Relaxed structures from a DFT study of these cases, among others:
- the reaction Mg(NMe2)* + F* + HNMe2(g) → Mg(NMe2)2* + HF(g) at a top Mg atom (originally bonded to 5 F) on MgF2(110)
- the reaction Mg(NMe2)2* → Mg vacancy + Mg(NMe2)2(g) at a top Mg atom (originally bonded to 5 F) on MgF2(110)
- the reaction Mg* + 2 F* → Mg vacancy + MgF2(g) at a top Mg atom (originally bonded to 5 F) on MgF2(110)
- the reaction Mg* + 2 F* + 2 HNMe2(g) → Mg vacancy + Mg(NMe2)2(g) + 2 HF(g) at a top Mg atom (originally bonded to 5 F) on MgF2(110)
- the vacancy left by removing a top Mg atom (originally bonded to 5 F) and 2 F on MgF2(110)
- the etch reaction MgF2(s) + 2 HNMe2(g) → Mg(NMe2)2(g) + 2 HF(g) of bulk MgF2 (P42/mnm)
- the reaction Mg(NMe2)* + F* + Ga(NMe2)3(g) → Mg(NMe2)2* + GaF(NMe2)2(g) at a top Mg atom (originally bonded to 5 F) on MgF2(110)
- the reaction Mg* + 2 F* + 2 Ga(NMe2)3(g) → Mg vacancy + Mg(NMe2)2(g) + 2 GaF(NMe2)2(g) at a top Mg atom (originally bonded to 5 F) on MgF2(110)

They can include metastable forms and reference structures, such as a clean host or a free molecule. Learned potentials proposed many of the starting structures, and made any amorphous part.

A slab (C4F94H12Mg48N2), relaxed in r2SCAN+rVV10 with the first 40 atoms held:
160
Lattice="13.0206 0 0 6.5103 12.1487 0 0 0 30" pbc="T T F"
F 0.002 -0.001 6
F 6.512 -0.001 6
F 6.512 3.036 6
F 13.023 3.036 6
F 6.512 6.074 6
F 13.022 6.073 6
F 6.512 9.111 6
F 13.022 9.111 6
Mg 6.51 1.518 7.135
Mg 13.02 1.518 7.135
Mg 6.51 4.555 7.135
Mg 13.02 4.555 7.135
Mg 6.51 7.592 7.135
Mg 13.02 7.592 7.135
Mg 6.51 10.629 7.135
Mg 13.02 10.629 7.135
F 2.028 1.517 7.167
F 4.482 1.518 7.162
F 8.538 1.517 7.167
F 10.992 1.518 7.162
F 4.481 4.555 7.162
F 8.538 4.554 7.167
F 10.992 4.554 7.162
F 15.048 4.555 7.167
F 4.481 7.592 7.163
F 8.538 7.591 7.167
F 10.992 7.591 7.162
F 15.048 7.592 7.167
F 8.538 10.629 7.167
F 10.992 10.629 7.162
F 15.048 10.629 7.167
F 17.503 10.629 7.162
Mg 3.255 -0.001 7.346
Mg 9.765 -0.001 7.346
Mg 3.255 3.036 7.346
Mg 9.765 3.036 7.346
Mg 3.255 6.074 7.346
Mg 9.765 6.073 7.346
Mg 9.765 9.11 7.346
Mg 16.275 9.111 7.346
F 6.505 3.036 8.545
F 13.005 3.036 8.5
F 6.503 6.074 8.543
F 13.021 6.083 8.517
F 6.499 9.107 8.548
F 13.009 9.115 8.548
F 6.511 12.138 8.517
F 13.013 12.147 8.543
F 9.768 3.036 9.246
F 3.272 0.037 9.307
F 3.286 3.036 9.288
F 3.272 6.035 9.307
F 9.765 6.101 9.255
F 9.787 9.149 9.271
F 16.298 9.072 9.271
F 16.276 12.119 9.255
F 11.713 1.485 10.442
Mg 13.001 3.036 10.42
F 11.713 4.587 10.442
F 1.264 1.521 10.504
F 7.824 1.512 10.485
Mg 9.768 1.503 10.496
Mg 6.516 3.036 10.51
F 7.824 4.56 10.485
Mg 9.768 4.569 10.496
F 14.285 4.552 10.504
Mg 6.523 6.077 10.507
Mg 13.036 6.087 10.457
F 7.828 7.605 10.503
Mg 9.78 7.62 10.53
F 11.734 7.598 10.528
F 14.326 7.599 10.508
Mg 6.521 9.105 10.523
Mg 13.031 9.116 10.523
F 7.815 10.622 10.508
F 14.339 10.616 10.503
Mg 16.29 10.601 10.53
F 18.245 10.623 10.529
Mg 6.526 12.134 10.458
Mg 13.034 12.145 10.507
F 5.232 1.519 10.608
F 5.232 4.554 10.608
Mg 16.279 7.537 10.595
F 5.223 7.58 10.578
F 11.734 10.641 10.578
Mg 9.769 10.683 10.594
Mg 3.248 1.557 10.678
Mg 3.248 4.515 10.679
F 9.793 0.009 11.815
F 9.801 3.036 11.767
F 9.793 6.063 11.815
F 9.808 9.119 11.824
F 16.318 9.102 11.824
F 3.048 3.036 11.884
F 3.164 0.009 11.956
F 16.185 6.063 11.957
F 0.043 0.017 12.429
F 12.695 3.036 12.351
F 13.063 6.056 12.428
F 6.774 3.036 12.487
F 6.672 6.13 12.47
F 6.579 9.14 12.514
F 13.089 9.081 12.513
F 13.183 12.091 12.47
F 4.644 1.532 13.586
F 4.644 4.54 13.586
Mg 12.956 1.528 13.667
Mg 9.782 3.036 13.653
Mg 12.955 4.544 13.666
Mg 9.778 6.096 13.727
Mg 16.416 9.065 13.73
Mg 9.906 9.156 13.73
Mg 16.289 12.125 13.726
Mg 6.577 1.494 13.768
Mg 6.577 4.579 13.768
F 8.588 1.55 13.913
F 8.588 4.522 13.913
F 4.621 7.566 13.942
Mg 6.625 7.626 13.908
F 11.089 7.555 13.906
Mg 13.144 7.578 13.911
F 8.643 7.663 13.913
Mg 6.634 10.643 13.912
Mg 13.136 10.596 13.907
F 15.153 10.558 13.913
F 11.132 10.656 13.941
F 17.6 10.666 13.906
Mg 3.402 0.088 14.001
F 11.018 1.547 13.971
F 11.017 4.525 13.97
Mg 3.403 5.984 14.002
F 15.16 7.58 13.968
F 8.65 10.641 13.968
F 13.791 3.037 14.473
F 0.152 0.129 14.899
F 13.172 5.943 14.899
F 6.786 0.022 14.974
Mg 4.06 3.035 14.951
F 6.145 3.036 15.001
F 6.785 6.05 14.974
F 6.576 9.139 15.067
F 13.086 9.083 15.067
N 3.22 1.24 15.777
N 3.22 4.832 15.778
H 5.202 0.45 16.052
H 5.207 5.611 16.055
H 1.247 1.88 16.242
H 14.265 4.201 16.241
C 4.27 0.591 16.594
C 4.274 5.472 16.597
C 2.07 1.335 16.685
C 15.091 4.741 16.686
H 1.701 0.342 16.976
H 14.727 5.734 16.978
H 3.956 6.459 16.971
H 10.456 11.753 16.965
H 4.5 1.184 17.493
H 4.501 4.875 17.494
H 2.358 1.852 17.612
H 2.355 4.219 17.611

A slab (C4F94H12Mg48N2), relaxed in r2SCAN+rVV10 with the first 40 atoms held:
160
Lattice="13.0206 0 0 6.5103 12.1487 0 0 0 30" pbc="T T F"
F 0.002 -0.001 6
F 6.512 -0.001 6
F 6.512 3.036 6
F 13.023 3.036 6
F 6.512 6.074 6
F 13.022 6.073 6
F 6.512 9.111 6
F 13.022 9.111 6
Mg 6.51 1.518 7.135
Mg 13.02 1.518 7.135
Mg 6.51 4.555 7.135
Mg 13.02 4.555 7.135
Mg 6.51 7.592 7.135
Mg 13.02 7.592 7.135
Mg 6.51 10.629 7.135
Mg 13.02 10.629 7.135
F 2.028 1.517 7.167
F 4.482 1.518 7.162
F 8.538 1.517 7.167
F 10.992 1.518 7.162
F 4.481 4.555 7.162
F 8.538 4.554 7.167
F 10.992 4.554 7.162
F 15.048 4.555 7.167
F 4.481 7.592 7.163
F 8.538 7.591 7.167
F 10.992 7.591 7.162
F 15.048 7.592 7.167
F 8.538 10.629 7.167
F 10.992 10.629 7.162
F 15.048 10.629 7.167
F 17.503 10.629 7.162
Mg 3.255 -0.001 7.346
Mg 9.765 -0.001 7.346
Mg 3.255 3.036 7.346
Mg 9.765 3.036 7.346
Mg 3.255 6.074 7.346
Mg 9.765 6.073 7.346
Mg 9.765 9.11 7.346
Mg 16.275 9.111 7.346
F 6.514 3.048 8.521
F 12.994 3.039 8.536
F 6.512 6.084 8.549
F 12.997 6.079 8.544
F 6.493 9.1 8.537
F 12.992 9.11 8.547
F 13.008 12.136 8.533
F 19.503 12.14 8.535
F 3.293 0.012 9.287
F 3.318 3.046 9.27
F 9.785 3.047 9.258
F 3.316 6.043 9.289
F 9.771 6.089 9.261
F 9.777 9.137 9.272
F 16.331 9.079 9.263
F 16.316 12.135 9.254
F 1.297 1.505 10.45
F 7.837 1.49 10.41
Mg 0.019 0.016 10.503
Mg 9.779 1.513 10.518
Mg 6.531 3.005 10.451
Mg 13.068 3.042 10.499
F 7.823 4.575 10.521
Mg 9.787 4.565 10.523
F 14.322 4.571 10.492
Mg 6.529 6.082 10.504
Mg 13.047 6.076 10.522
F 7.808 7.61 10.536
Mg 9.774 7.618 10.526
F 14.325 7.601 10.488
Mg 6.517 9.142 10.481
Mg 13.025 9.1 10.526
F 7.811 10.641 10.476
F 14.335 10.596 10.463
Mg 16.284 10.61 10.519
Mg 13.047 12.124 10.498
Mg 3.271 1.537 10.621
F 5.253 1.491 10.556
F 11.728 1.526 10.557
F 5.276 4.557 10.611
F 11.733 4.558 10.56
F 5.249 7.59 10.631
F 11.723 7.587 10.56
Mg 16.281 7.552 10.563
F 11.728 10.625 10.591
F 18.243 10.65 10.551
Mg 9.764 10.672 10.585
Mg 3.271 4.514 10.69
F 3.142 2.985 11.827
F 9.727 3.045 11.802
F 9.712 6.094 11.804
F 9.73 9.113 11.836
F 16.294 9.109 11.806
F 16.223 12.137 11.796
F 16.211 6.112 11.878
F 9.653 12.145 11.912
F 6.84 2.92 12.394
F 0.086 0.055 12.504
F 13.054 2.999 12.478
F 13.078 6.082 12.505
F 13.082 9.077 12.515
F 6.607 9.244 12.463
F 13.226 12.071 12.466
F 6.724 6.137 12.634
F 4.699 4.55 13.321
F 4.664 1.518 13.494
Mg 6.574 4.406 13.562
Mg 9.806 3.062 13.707
Mg 9.815 6.118 13.701
Mg 6.563 7.779 13.714
Mg 16.356 9.039 13.714
Mg 9.829 9.188 13.746
Mg 16.196 12.105 13.704
Mg 6.564 1.446 13.783
F 10.927 1.457 13.781
Mg 12.853 1.558 13.827
F 10.987 4.596 13.773
F 4.628 7.566 13.825
Mg 3.345 0.157 13.909
F 15.091 4.372 13.934
Mg 13.13 4.55 13.862
Mg 3.31 5.911 13.884
F 11.015 7.631 13.881
Mg 13.099 7.568 13.94
F 15.098 10.529 13.93
Mg 13.077 10.578 13.901
F 17.546 10.645 13.877
Mg 6.575 10.712 13.935
F 11.067 10.687 13.89
F 8.552 1.585 14.004
F 8.51 4.595 14.039
F 8.541 7.603 14.016
F 15.133 7.556 13.985
F 8.592 10.675 14.003
Mg 3.897 3.231 14.654
F 6.159 3.058 14.88
F 13.056 0.112 15.015
F 12.695 3.053 14.966
F 13.002 6.032 15.047
F 6.522 9.125 15.025
F 13.221 12.136 14.995
F 13.01 9.09 15.074
H 5.961 5.699 15.354
N 3.056 1.496 15.549
N 3.944 5.129 15.733
H 4.91 0.411 15.794
H 14.251 2.463 16.064
C 5.225 5.627 16.188
C 4.037 0.74 16.359
C 1.978 1.808 16.496
H 15.03 4.919 16.541
H 5.168 6.648 16.6
C 3.001 5.26 16.844
H 10.085 11.999 16.82
H 1.467 0.905 16.852
H 5.714 4.996 16.946
H 4.424 1.344 17.194
H 15.917 6.304 17.183
H 2.39 2.316 17.381
H 3.303 4.674 17.726

A slab (C4F94H12Mg48N2), relaxed in r2SCAN+rVV10 with the first 40 atoms held:
160
Lattice="13.0206 0 0 6.5103 12.1487 0 0 0 30" pbc="T T F"
F 0.002 -0.001 6
F 6.512 -0.001 6
F 6.512 3.036 6
F 13.023 3.036 6
F 6.512 6.074 6
F 13.022 6.073 6
F 6.512 9.111 6
F 13.022 9.111 6
Mg 6.51 1.518 7.135
Mg 13.02 1.518 7.135
Mg 6.51 4.555 7.135
Mg 13.02 4.555 7.135
Mg 6.51 7.592 7.135
Mg 13.02 7.592 7.135
Mg 6.51 10.629 7.135
Mg 13.02 10.629 7.135
F 2.028 1.517 7.167
F 4.482 1.518 7.162
F 8.538 1.517 7.167
F 10.992 1.518 7.162
F 4.481 4.555 7.162
F 8.538 4.554 7.167
F 10.992 4.554 7.162
F 15.048 4.555 7.167
F 4.481 7.592 7.163
F 8.538 7.591 7.167
F 10.992 7.591 7.162
F 15.048 7.592 7.167
F 8.538 10.629 7.167
F 10.992 10.629 7.162
F 15.048 10.629 7.167
F 17.503 10.629 7.162
Mg 3.255 -0.001 7.346
Mg 9.765 -0.001 7.346
Mg 3.255 3.036 7.346
Mg 9.765 3.036 7.346
Mg 3.255 6.074 7.346
Mg 9.765 6.073 7.346
Mg 9.765 9.11 7.346
Mg 16.275 9.111 7.346
F 6.519 0.003 8.528
F 13.006 3.021 8.522
F 6.525 6.069 8.523
F 13.021 6.082 8.538
F 6.506 9.132 8.534
F 13.021 9.113 8.545
F 19.522 12.14 8.549
F 6.521 3.033 8.551
F 3.234 0.028 9.287
F 3.259 3.035 9.273
F 9.749 3.027 9.259
F 3.266 6.043 9.291
F 9.736 6.082 9.258
F 9.749 9.145 9.264
F 16.289 9.087 9.272
F 16.279 12.13 9.264
F 11.698 4.586 10.433
Mg 13.011 0.001 10.507
Mg 9.756 1.505 10.517
F 11.711 1.498 10.535
Mg 6.49 3.03 10.514
Mg 13.017 3.07 10.455
Mg 9.762 4.563 10.523
F 14.298 4.57 10.532
Mg 6.516 6.098 10.461
Mg 13.023 6.086 10.516
F 5.217 7.599 10.484
F 7.817 7.618 10.454
Mg 9.765 7.611 10.526
F 11.711 7.602 10.506
F 14.315 7.601 10.54
Mg 6.505 9.101 10.482
Mg 13.019 9.1 10.531
F 11.726 10.61 10.503
F 14.327 10.609 10.501
Mg 16.273 10.598 10.536
Mg 13.017 12.114 10.469
F 1.246 1.51 10.588
F 5.249 1.494 10.58
F 7.804 1.505 10.551
F 7.806 4.543 10.559
F 5.259 4.572 10.578
Mg 16.275 7.545 10.589
F 7.784 10.645 10.603
F 18.235 10.635 10.565
Mg 9.768 10.664 10.567
Mg 3.247 1.545 10.654
Mg 3.26 4.547 10.701
F 3.302 3.023 11.817
F 9.778 3.02 11.8
F 9.739 6.078 11.817
F 9.75 9.116 11.813
F 16.302 9.113 11.845
F 16.26 12.14 11.822
F 16.281 6.121 11.912
F 9.826 12.114 11.877
F 12.723 3.16 12.385
F 6.651 6.234 12.416
F 13.085 12.016 12.442
F 12.911 6.124 12.49
F 6.471 9.035 12.468
F 13.021 9.106 12.531
F 6.691 3.005 12.595
F 19.385 12.117 12.639
F 1.855 1.566 13.415
Mg 6.472 1.365 13.638
Mg 12.992 1.698 13.582
F 14.906 4.446 13.619
F 4.681 4.52 13.555
Mg 6.536 4.715 13.582
Mg 9.8 3.024 13.696
Mg 9.749 6.115 13.733
Mg 9.763 9.19 13.724
Mg 6.501 10.491 13.719
Mg 16.218 12.098 13.724
F 4.592 1.661 13.833
Mg 12.991 4.61 13.842
Mg 16.263 8.986 13.758
Mg 3.231 0.168 13.888
F 8.515 1.544 13.939
F 8.51 4.499 13.902
F 10.944 4.568 13.936
F 10.97 7.641 13.903
Mg 13.027 7.584 13.94
F 8.531 7.655 13.936
F 15.058 10.558 13.939
F 8.453 10.676 13.866
F 10.999 1.442 13.959
Mg 3.283 5.8 14.029
F 4.516 7.543 14.008
F 15.043 7.502 13.988
Mg 6.501 7.595 13.967
Mg 12.994 10.58 13.954
F 17.527 10.634 13.984
F 10.978 10.683 13.951
Mg 2.989 2.927 14.535
F 13.013 3.006 14.931
F 6.586 0.054 14.985
F 6.656 5.999 14.972
F 12.892 6.058 15.053
F 13.005 9.092 15.103
F 6.515 9.174 15.055
H 0.766 0.519 15.467
N 2.813 1.042 15.73
N 3.344 4.591 15.821
H 5.409 4.111 15.931
C 1.527 0.639 16.268
H 14.333 4.921 16.336
H 4.779 1.222 16.467
C 4.587 4.451 16.572
C 3.783 0.942 16.817
C 15.304 4.791 16.811
H 8.078 11.808 16.775
H 1.09 1.358 16.977
H 4.926 5.39 17.034
H 10.371 12.067 17.22
H 4.49 3.713 17.383
H 15.481 5.684 17.432
H 2.208 3.94 17.51
H 3.529 1.595 17.666

A slab (C4F94H12Mg48N2), relaxed in r2SCAN+rVV10 with the first 40 atoms held:
160
Lattice="13.0206 0 0 6.5103 12.1487 0 0 0 30" pbc="T T F"
F 0.002 -0.001 6
F 6.512 -0.001 6
F 6.512 3.036 6
F 13.023 3.036 6
F 6.512 6.074 6
F 13.022 6.073 6
F 6.512 9.111 6
F 13.022 9.111 6
Mg 6.51 1.518 7.135
Mg 13.02 1.518 7.135
Mg 6.51 4.555 7.135
Mg 13.02 4.555 7.135
Mg 6.51 7.592 7.135
Mg 13.02 7.592 7.135
Mg 6.51 10.629 7.135
Mg 13.02 10.629 7.135
F 2.028 1.517 7.167
F 4.482 1.518 7.162
F 8.538 1.517 7.167
F 10.992 1.518 7.162
F 4.481 4.555 7.162
F 8.538 4.554 7.167
F 10.992 4.554 7.162
F 15.048 4.555 7.167
F 4.481 7.592 7.163
F 8.538 7.591 7.167
F 10.992 7.591 7.162
F 15.048 7.592 7.167
F 8.538 10.629 7.167
F 10.992 10.629 7.162
F 15.048 10.629 7.167
F 17.503 10.629 7.162
Mg 3.255 -0.001 7.346
Mg 9.765 -0.001 7.346
Mg 3.255 3.036 7.346
Mg 9.765 3.036 7.346
Mg 3.255 6.074 7.346
Mg 9.765 6.073 7.346
Mg 9.765 9.11 7.346
Mg 16.275 9.111 7.346
F 6.514 3.049 8.521
F 12.994 3.039 8.535
F 6.512 6.083 8.549
F 12.997 6.079 8.545
F 6.493 9.1 8.537
F 12.993 9.11 8.547
F 13.008 12.137 8.533
F 19.503 12.14 8.535
F 3.293 0.012 9.287
F 3.318 3.047 9.269
F 9.784 3.048 9.258
F 3.317 6.043 9.29
F 9.77 6.089 9.261
F 9.776 9.137 9.272
F 16.33 9.079 9.263
F 16.316 12.135 9.254
F 1.297 1.504 10.447
F 7.838 1.49 10.409
Mg 6.531 3.005 10.45
Mg 0.019 0.016 10.501
Mg 9.78 1.513 10.518
Mg 13.068 3.042 10.499
F 7.822 4.575 10.522
Mg 9.787 4.566 10.523
F 14.322 4.571 10.49
Mg 6.529 6.082 10.503
Mg 13.047 6.076 10.522
F 7.808 7.61 10.535
Mg 9.774 7.619 10.526
F 14.325 7.601 10.488
Mg 6.518 9.142 10.482
Mg 13.025 9.1 10.526
F 7.811 10.641 10.474
F 14.334 10.595 10.462
Mg 16.284 10.61 10.519
F 18.243 10.65 10.55
Mg 13.047 12.123 10.497
Mg 3.271 1.537 10.621
F 5.252 1.491 10.554
F 11.728 1.526 10.556
F 5.276 4.557 10.612
F 11.733 4.558 10.559
F 5.249 7.591 10.629
F 11.723 7.587 10.559
Mg 16.281 7.552 10.563
F 11.727 10.625 10.59
Mg 9.764 10.672 10.584
Mg 3.271 4.513 10.688
F 3.141 2.985 11.825
F 9.727 3.045 11.802
F 9.713 6.094 11.804
F 9.731 9.114 11.836
F 16.294 9.108 11.806
F 16.222 12.137 11.797
F 16.211 6.111 11.878
F 9.654 12.146 11.912
F 6.84 2.918 12.392
F 0.084 0.055 12.502
F 13.054 2.999 12.478
F 13.078 6.081 12.506
F 13.081 9.077 12.514
F 6.607 9.244 12.462
F 13.227 12.07 12.465
F 6.723 6.138 12.634
F 4.699 4.55 13.321
F 4.666 1.516 13.491
Mg 6.574 4.406 13.558
Mg 9.806 3.062 13.706
Mg 9.816 6.118 13.701
Mg 6.564 7.779 13.713
Mg 16.357 9.039 13.713
Mg 9.83 9.189 13.746
Mg 16.197 12.105 13.704
Mg 6.565 1.446 13.782
F 10.928 1.457 13.781
Mg 12.853 1.558 13.825
F 10.987 4.596 13.775
F 4.629 7.566 13.826
Mg 3.346 0.159 13.91
F 15.093 4.372 13.937
Mg 13.132 4.55 13.864
Mg 3.311 5.91 13.885
F 11.016 7.632 13.879
Mg 13.1 7.568 13.939
F 15.098 10.528 13.928
Mg 13.077 10.578 13.9
F 17.547 10.645 13.878
Mg 6.576 10.713 13.934
F 11.067 10.689 13.893
F 8.552 1.586 14.003
F 8.509 4.596 14.035
F 8.542 7.602 14.015
F 15.134 7.556 13.984
F 8.592 10.676 14
Mg 3.903 3.231 14.659
F 6.158 3.059 14.878
F 13.059 0.113 15.014
F 12.698 3.051 14.966
F 13.003 6.033 15.048
F 6.524 9.125 15.024
F 13.225 12.136 14.994
F 13.01 9.09 15.073
H 5.963 5.705 15.349
N 3.061 1.496 15.551
N 3.949 5.127 15.735
H 4.918 0.415 15.799
H 14.258 2.466 16.066
C 5.232 5.626 16.186
C 4.044 0.745 16.363
C 1.985 1.81 16.499
H 15.038 4.914 16.549
H 5.174 6.644 16.606
H 10.095 12.005 16.828
H 1.472 0.91 16.857
H 5.727 4.991 16.937
C 3.011 5.251 16.851
H 4.431 1.352 17.195
H 15.931 6.292 17.199
H 2.398 2.319 17.383
H 3.315 4.657 17.727
